Relaxed structures from a DFT study of gaseous PO2Cl; name: chlorodioxophosphorus

They can include metastable forms and fragments. An ion may have rearranged or come apart. Learned potentials proposed many of the starting structures.

The neutral form of PO2Cl (1 Cl, 2 O and 1 P atoms, singlet), relaxed in ωB97X-D3(BJ):
4
pbc="F F F"
P 0.066 0.081 -0.184
O 0.465 -0.934 -1.137
O 0.013 1.529 -0.211
Cl -0.544 -0.676 1.532

The cation of PO2Cl (1 Cl, 2 O and 1 P atoms, charge +1, doublet), relaxed in ωB97X-D3(BJ):
4
pbc="F F F"
P 0.031 0.147 -0.059
O 0.469 -0.912 -1.099
O 0.163 1.557 -0.271
Cl -0.662 -0.792 1.429

The anion of PO2Cl (1 Cl, 2 O and 1 P atoms, charge -1, doublet), relaxed in ωB97X-D3(BJ):
4
pbc="F F F"
P 0.4 0.126 -0.127
O 0.372 -0.914 -1.193
O -0.108 1.518 -0.284
Cl -0.665 -0.73 1.604
